Relaxed crystal structures

Hf2Ga (I4/mcm), relaxed in PBE:
{"group": "I4/mcm", "cell": {"a": 6.704, "c": 5.309}, "sites": [["Hf", "8h", 0.1543, 0.6543, 0], ["Ga", "4a", 0, 0, 0.25]]}

Hf5Ga3 (P63/mcm), relaxed in PBE:
{"group": "P6_3/mcm", "cell": {"a": 8.012, "c": 5.695}, "sites": [["Hf", "4d", "1/3", "2/3", 0], ["Hf", "6g", 0.2413, 0, 0.25], ["Ga", "6g", 0.6069, 0, 0.25]]}

Hf6CoGa2 (P-62m), relaxed in PBE:
{"group": "P-62m", "cell": {"a": 7.773, "c": 3.33}, "sites": [["Hf", "3f", 0.2501, 0, 0], ["Hf", "3g", 0.5996, 0, 0.5], ["Ga", "2c", "1/3", "2/3", 0], ["Co", "1b", 0, 0, 0.5]]}

HfAuGa (P-6m2), relaxed in PBE:
{"group": "P-6m2", "cell": {"a": 4.459, "c": 6.353}, "sites": [["Hf", "1a", 0, 0, 0], ["Hf", "1b", 0, 0, 0.5], ["Au", "2h", "1/3", "2/3", 0.2356], ["Ga", "2i", "2/3", "1/3", 0.272]]}

HfCuGa (P-6m2), relaxed in PBE:
{"group": "P-6m2", "cell": {"a": 4.187, "c": 6.501}, "sites": [["Hf", "1a", 0, 0, 0], ["Hf", "1b", 0, 0, 0.5], ["Cu", "2h", "1/3", "2/3", 0.2074], ["Ga", "2i", "2/3", "1/3", 0.2712]]}

HfNiGa (P-6m2), relaxed in PBE:
{"group": "P-6m2", "cell": {"a": 4.161, "c": 6.361}, "sites": [["Hf", "1a", 0, 0, 0], ["Hf", "1b", 0, 0, 0.5], ["Ni", "2h", "1/3", "2/3", 0.2207], ["Ga", "2i", "2/3", "1/3", 0.2649]]}

Hf2ZnGa (I4/mmm), relaxed in PBE:
{"group": "I4/mmm", "cell": {"a": 4.304, "c": 7.874}, "sites": [["Hf", "4d", 0, 0.5, 0.25], ["Zn", "2a", 0, 0, 0], ["Ga", "2b", 0, 0, 0.5]]}

GaHfTe (P4/nmm), relaxed in PBE:
{"group": "P4/nmm", "origin": 2, "cell": {"a": 3.866, "c": 8.706}, "sites": [["Ga", "2a", 0.75, 0.25, 0], ["Hf", "2c", 0.25, 0.25, 0.2546], ["Te", "2c", 0.25, 0.25, 0.6235]]}

HfPdGa (P-6m2), relaxed in PBE:
{"group": "P-6m2", "cell": {"a": 4.42, "c": 3.072}, "sites": [["Hf", "1a", 0, 0, 0], ["Pd", "1f", "2/3", "1/3", 0.5], ["Ga", "1d", "1/3", "2/3", 0.5]]}

Sc3Hf3CoGa2 (P-62m), relaxed in PBE:
{"group": "P-62m", "cell": {"a": 7.839, "c": 3.37}, "sites": [["Hf", "3f", 0.2452, 0, 0], ["Sc", "3g", 0.6025, 0, 0.5], ["Ga", "2c", "1/3", "2/3", 0], ["Co", "1b", 0, 0, 0.5]]}

Sc3Hf3FeGa2 (P-62m), relaxed in PBE:
{"group": "P-62m", "cell": {"a": 7.825, "c": 3.386}, "sites": [["Hf", "3f", 0.2444, 0, 0], ["Sc", "3g", 0.6041, 0, 0.5], ["Ga", "2c", "1/3", "2/3", 0], ["Fe", "1b", 0, 0, 0.5]]}

Sc3Hf3NiGa2 (P-62m), relaxed in PBE:
{"group": "P-62m", "cell": {"a": 7.856, "c": 3.359}, "sites": [["Hf", "3f", 0.2515, 0, 0], ["Sc", "3g", 0.6022, 0, 0.5], ["Ga", "2c", "1/3", "2/3", 0], ["Ni", "1b", 0, 0, 0.5]]}

Hf3Ga2 (P4/mbm), relaxed in PBE:
{"group": "P4/mbm", "cell": {"a": 7.264, "c": 3.681}, "sites": [["Hf", "2a", 0, 0, 0], ["Hf", "4h", 0.1761, 0.6761, 0.5], ["Ga", "4g", 0.376, 0.876, 0]]}

MgHf2Ga2 (P4/mbm), relaxed in PBE:
{"group": "P4/mbm", "cell": {"a": 7.005, "c": 3.876}, "sites": [["Mg", "2a", 0, 0, 0], ["Hf", "4h", 0.1759, 0.6759, 0.5], ["Ga", "4g", 0.3746, 0.8746, 0]]}

Hf4TiGa3 (I4/mcm), relaxed in PBE:
{"group": "I4/mcm", "cell": {"a": 10.64, "c": 5.33}, "sites": [["Hf", "16k", 0.08, 0.2199, 0], ["Ti", "4b", 0, 0.5, 0.25], ["Ga", "4a", 0, 0, 0.25], ["Ga", "8h", 0.1582, 0.6582, 0]]}
